Relaxed structures from a DFT study of B on Ge's site next to N on Ge's site in Ge (Fd-3m); at the measured lattice

They can include metastable forms, forms that only their symmetry keeps from distorting, and reference structures, such as a clean host or a free molecule. Many lattices were held, and may come from another functional. Learned potentials proposed many of the starting structures, and made any amorphous part.

A supercell with the defect (1 B, 214 Ge and 1 N atoms), relaxed in r2SCAN:
216
Lattice="-16.9712 0.0001 0 -0.0001 16.9732 0 0 0 -16.9735" pbc="T T T"
Ge -1.914 9.289 -16.362
Ge -16.362 11.817 -16.36
Ge -4.831 12.002 -16.387
Ge -2.099 14.732 -16.394
Ge -16.266 0.699 -16.267
Ge -10.612 0.686 -16.276
Ge -4.939 0.69 -16.28
Ge -13.428 3.516 -16.266
Ge -7.758 3.541 -16.276
Ge -2.118 3.534 -16.27
Ge -10.589 6.357 -16.266
Ge -4.904 6.414 -16.28
Ge -7.771 9.195 -16.268
Ge -10.606 12.019 -16.271
Ge -13.486 14.806 -16.279
Ge -7.763 14.84 -16.28
Ge -16.243 6.341 -16.245
Ge -13.411 9.172 -16.245
Ge -12.014 2.104 -14.851
Ge -6.349 2.113 -14.863
Ge -0.709 2.112 -14.858
Ge -9.174 4.944 -14.851
Ge -3.527 4.962 -14.863
Ge -6.347 7.786 -14.859
Ge -9.181 10.611 -14.859
Ge -3.445 10.597 -14.922
Ge -0.697 13.348 -14.922
Ge -12.032 13.429 -14.863
Ge -6.281 13.423 -14.934
Ge -3.519 16.182 -14.935
Ge -14.856 16.25 -14.859
Ge -9.185 16.251 -14.863
Ge -14.833 4.924 -14.837
Ge -11.994 7.764 -14.836
Ge -0.668 7.772 -14.845
Ge -14.845 10.571 -14.849
Ge -7.778 0.704 -13.453
Ge -2.126 0.659 -13.485
Ge -4.941 3.538 -13.451
Ge -4.904 9.207 -13.486
Ge -7.733 12.026 -13.483
Ge -16.28 14.805 -13.487
Ge -10.612 14.841 -13.451
Ge -4.94 14.841 -13.46
Ge -13.439 0.688 -13.439
Ge -16.265 3.517 -13.429
Ge -10.6 3.528 -13.44
Ge -13.426 6.353 -13.425
Ge -7.761 6.367 -13.439
Ge -2.115 6.368 -13.441
Ge -16.243 9.173 -13.413
Ge -10.589 9.193 -13.43
Ge -13.444 12.014 -13.443
Ge -2.115 12.013 -13.448
Ge -3.526 2.108 -12.053
Ge -6.334 10.609 -12.055
Ge -9.179 13.429 -12.053
Ge -0.707 16.236 -12.056
Ge -14.849 2.104 -12.016
Ge -9.186 2.116 -12.027
Ge -12.011 4.941 -12.013
Ge -6.348 4.952 -12.024
Ge -0.697 4.951 -12.023
Ge -14.833 7.765 -11.996
Ge -9.174 7.779 -12.016
Ge -3.527 7.79 -12.034
Ge -12.023 10.598 -12.026
Ge -0.699 10.603 -12.027
Ge -14.86 13.43 -12.035
Ge -3.529 13.432 -12.038
Ge -12.022 16.251 -12.024
Ge -6.36 16.263 -12.045
Ge -16.277 0.686 -10.614
Ge -10.614 0.705 -10.614
Ge -4.952 0.713 -10.628
Ge -13.44 3.527 -10.6
Ge -7.777 3.542 -10.615
Ge -2.124 3.535 -10.608
Ge -16.265 6.357 -10.589
Ge -10.6 6.368 -10.6
Ge -4.941 6.379 -10.611
Ge -13.428 9.194 -10.589
Ge -7.758 9.203 -10.613
Ge -2.118 9.197 -10.606
Ge -16.269 12.018 -10.606
Ge -10.611 12.024 -10.609
Ge -4.946 12.023 -10.619
Ge -13.452 14.843 -10.612
Ge -2.124 14.845 -10.618
Ge -7.785 14.852 -10.627
Ge -12.024 2.116 -9.188
Ge -6.361 2.132 -9.204
Ge -0.712 2.116 -9.189
Ge -14.849 4.944 -9.176
Ge -9.186 4.955 -9.189
Ge -3.526 4.98 -9.18
Ge -12.014 7.778 -9.176
Ge -6.349 7.791 -9.185
Ge -0.709 7.786 -9.184
Ge -14.854 10.611 -9.184
Ge -9.186 10.613 -9.19
Ge -3.532 10.617 -9.194
Ge -12.05 13.431 -9.182
Ge -6.371 13.441 -9.214
Ge -0.714 13.435 -9.194
Ge -14.862 16.253 -9.187
Ge -9.201 16.265 -9.204
Ge -3.539 16.274 -9.214
Ge -13.453 0.705 -7.777
Ge -7.789 0.717 -7.789
Ge -2.135 0.7 -7.773
Ge -16.277 3.542 -7.759
Ge -10.614 3.542 -7.777
Ge -4.952 3.555 -7.785
Ge -13.439 6.366 -7.76
Ge -7.778 6.381 -7.776
Ge -16.266 9.195 -7.771
Ge -10.612 9.203 -7.759
Ge -4.94 9.208 -7.762
Ge -7.774 12.036 -7.773
Ge -2.133 12.033 -7.772
Ge -16.28 14.841 -7.762
Ge -10.629 14.852 -7.785
Ge -4.971 14.871 -7.81
Ge -2.126 6.413 -7.731
Ge -13.483 12.025 -7.731
Ge -14.862 2.115 -6.352
Ge -9.201 2.131 -6.363
Ge -3.539 2.141 -6.373
Ge -12.022 4.952 -6.35
Ge -6.36 4.973 -6.362
Ge -6.35 10.623 -6.352
Ge -0.709 10.614 -6.366
Ge -9.213 13.441 -6.374
Ge -3.566 13.468 -6.395
Ge -12.045 16.263 -6.361
Ge -6.377 16.28 -6.379
Ge -0.723 16.253 -6.352
Ge -0.707 4.983 -6.336
Ge -14.856 7.786 -6.349
Ge -9.184 7.791 -6.35
Ge -3.519 7.863 -6.281
Ge -12.051 10.608 -6.336
Ge -14.931 13.422 -6.284
Ge -10.629 0.713 -4.951
Ge -4.971 0.738 -4.97
Ge -7.785 3.555 -4.951
Ge -7.814 14.873 -4.972
Ge -16.28 0.69 -4.94
Ge -13.452 3.54 -4.942
Ge -2.124 3.546 -4.945
Ge -16.28 6.414 -4.904
Ge -10.612 6.379 -4.94
Ge -4.94 6.388 -4.94
Ge -13.486 9.207 -4.905
Ge -7.763 9.208 -4.939
Ge -10.618 12.023 -4.944
Ge -4.947 12.069 -4.946
Ge -13.461 14.839 -4.938
Ge -2.168 14.845 -4.944
Ge -2.098 9.322 -4.831
Ge -16.391 11.999 -4.831
Ge -6.394 13.471 -3.57
Ge -3.566 16.296 -3.567
Ge -12.051 2.11 -3.529
Ge -6.371 2.142 -3.54
Ge -0.714 2.122 -3.535
Ge -14.86 4.963 -3.529
Ge -9.179 4.981 -3.528
Ge -3.529 4.965 -3.531
Ge -12.032 7.791 -3.528
Ge -6.28 7.862 -3.522
Ge -9.19 10.618 -3.533
Ge -12.035 13.431 -3.53
Ge -14.931 16.185 -3.52
Ge -9.214 16.275 -3.54
Ge -0.697 7.85 -3.446
Ge -14.919 10.596 -3.448
Ge -3.395 10.938 -3.396
Ge -1.034 13.297 -3.395
N -2.407 12.306 -2.405
Ge -4.947 14.847 -2.168
Ge -13.483 0.659 -2.124
Ge -7.774 0.701 -2.135
Ge -2.133 0.7 -2.132
Ge -16.269 3.534 -2.117
Ge -10.612 3.537 -2.122
Ge -4.946 3.547 -2.122
Ge -13.444 6.371 -2.113
Ge -7.733 6.411 -2.125
Ge -2.115 6.375 -2.112
Ge -10.606 9.198 -2.118
Ge -4.831 9.315 -2.101
Ge -13.448 12.015 -2.114
Ge -7.768 12.032 -2.131
Ge -16.391 14.732 -2.098
Ge -10.618 14.844 -2.122
Ge -16.362 9.288 -1.916
Ge -3.396 13.297 -1.036
Ge -14.854 2.112 -0.71
Ge -9.186 2.118 -0.712
Ge -3.532 2.122 -0.716
Ge -12.023 4.954 -0.697
Ge -6.334 4.983 -0.708
Ge -0.699 4.955 -0.702
Ge -14.845 7.777 -0.67
Ge -9.182 7.787 -0.71
Ge -3.445 7.849 -0.696
Ge -12.024 10.603 -0.702
Ge -6.358 10.612 -0.711
Ge -14.919 13.349 -0.695
Ge -9.19 13.434 -0.717
Ge -12.051 16.237 -0.707
Ge -6.351 16.253 -0.722
Ge -0.71 16.267 -0.713
B -0.36 10.264 -0.363
